Relaxed surfaces of ZrSb2 (Pnma)

Miller indices refer to the conventional cell with roughly a = 7.5 Å, b = 4.0 Å, c = 9.7 Å. A slab's termination, or an adsorbate's site, needn't be the most stable one. Unless it was free, the lattice is the bulk crystal's, which may come from another functional.

A (210) slab (32 Sb and 16 Zr atoms), relaxed in r2SCAN:
48
Lattice="9.6777 0 0 0 10.9908 0 0 0 24.4641" pbc="T T F"
Sb 9.252 3.615 7.826
Sb 3.27 3.933 7.831
Sb 5.265 9.111 7.826
Sb 1.568 9.428 7.831
Sb 4.444 0.915 7.911
Zr 1.521 1.473 7.945
Sb 0.395 6.41 7.911
Zr 3.318 6.969 7.945
Sb 8.236 0.695 8.45
Sb 6.281 6.191 8.45
Zr 6.465 3.147 8.88
Zr 8.052 8.642 8.88
Zr 1.502 4.463 10.258
Zr 3.337 9.959 10.258
Sb 1.451 1.418 10.747
Sb 3.388 6.913 10.747
Sb 5.269 1.135 10.764
Sb 4.351 3.937 10.831
Sb 9.247 6.631 10.764
Sb 0.487 9.432 10.831
Sb 8.266 3.643 11.172
Sb 6.251 9.139 11.172
Zr 8.15 0.584 11.445
Zr 6.367 6.08 11.445
Zr 3.311 1.949 13.019
Zr 1.528 7.445 13.019
Sb 1.412 4.385 13.292
Sb 3.427 9.881 13.292
Sb 5.326 4.092 13.633
Sb 9.19 9.587 13.633
Sb 6.29 1.116 13.717
Sb 0.43 1.398 13.7
Sb 8.227 6.611 13.717
Sb 4.408 6.894 13.7
Zr 8.176 3.566 14.206
Zr 6.341 9.061 14.206
Zr 3.213 4.882 15.584
Zr 1.626 10.378 15.584
Sb 3.397 1.838 16.014
Sb 1.442 7.334 16.014
Zr 6.36 1.06 16.519
Zr 8.157 6.556 16.519
Sb 9.283 1.619 16.553
Sb 6.407 4.096 16.634
Sb 0.426 4.414 16.638
Sb 5.234 7.114 16.553
Sb 8.109 9.591 16.634
Sb 4.413 9.909 16.638

A (101) slab (16 Sb and 8 Zr atoms), relaxed in r2SCAN:
24
Lattice="4.0345 0 0 0 12.2208 0 0 0 25.9007" pbc="T T F"
Sb 1.009 2.453 7.504
Zr 3.026 0.437 7.872
Sb 3.026 9.374 8.339
Sb 1.009 5.941 8.711
Zr 3.026 3.7 9.442
Sb 1.009 11.251 9.519
Zr 1.009 8.593 10.623
Sb 3.026 0.988 10.653
Sb 3.026 6.356 10.867
Sb 1.009 3.167 11.642
Zr 1.009 12.122 12.546
Sb 3.026 9.825 12.573
Sb 1.009 6.953 13.328
Zr 3.026 4.656 13.355
Sb 3.026 1.39 14.259
Sb 1.009 10.422 15.033
Sb 1.009 3.569 15.248
Zr 3.026 8.185 15.278
Sb 3.026 5.527 16.381
Zr 1.009 0.857 16.459
Sb 3.026 10.837 17.189
Sb 1.009 7.403 17.561
Zr 1.009 4.12 18.029
Sb 3.026 2.104 18.397

A (001) slab (16 Sb and 8 Zr atoms), relaxed in r2SCAN with the first 12 atoms held:
24
Lattice="4.0345 0 0 0 7.4625 0 0 0 33.3675" pbc="T T F"
Sb 1.009 2.759 12.339
Sb 3.026 4.704 13.214
Sb 1.009 6.946 14.202
Zr 3.026 1.781 14.335
Zr 3.026 5.513 16.057
Sb 1.009 3.215 16.19
Sb 3.026 0.972 17.178
Sb 1.009 6.49 18.053
Sb 3.026 4.248 19.041
Zr 1.009 1.95 19.173
Zr 1.009 5.681 20.896
Sb 3.026 0.516 21.029
Sb 3.026 1.056 7.436
Sb 1.009 6.532 8.142
Sb 3.026 4.304 9.398
Zr 1.009 1.921 9.546
Zr 1.009 5.717 11.179
Sb 3.026 0.52 11.318
Sb 1.009 2.759 22.084
Sb 3.026 4.862 22.886
Zr 3.026 1.98 24.231
Sb 1.009 7.349 24.959
Zr 3.026 5.359 25.606
Sb 1.009 3.327 26.007

A (102) slab (24 Sb and 12 Zr atoms), relaxed in r2SCAN with the first 12 atoms held:
36
Lattice="4.0345 0 0 0 17.7881 0 0 0 26.7891" pbc="T T F"
Sb 1.009 10.473 11.56
Sb 3.026 12.581 11.884
Sb 1.009 15 12.275
Sb 1.009 1.424 12.637
Sb 1.009 5.185 12.856
Zr 3.026 17 13.414
Zr 1.009 8.247 13.505
Zr 3.026 3.28 13.999
Zr 1.009 12.315 14.09
Sb 3.026 6.341 14.648
Sb 3.026 10.103 14.867
Sb 3.026 14.315 15.229
Sb 1.009 4.112 7.574
Sb 3.026 6.216 7.554
Sb 1.009 8.707 8.469
Sb 1.009 12.931 8.619
Sb 1.009 16.804 8.575
Zr 3.026 10.792 9.388
Zr 1.009 2.074 9.661
Zr 3.026 14.763 9.934
Zr 1.009 6.05 9.978
Sb 3.026 17.775 10.493
Sb 3.026 3.921 10.798
Sb 3.026 8.072 11.128
Sb 1.009 16.688 15.604
Sb 3.026 1.011 15.899
Sb 1.009 3.47 16.365
Sb 1.009 11.544 17.024
Zr 3.026 5.413 17.395
Zr 1.009 14.531 17.581
Zr 3.026 9.415 17.742
Zr 1.009 0.727 18.082
Sb 1.009 7.413 18.141
Sb 3.026 16.379 18.877
Sb 3.026 2.868 18.973
Sb 3.026 12.471 18.953
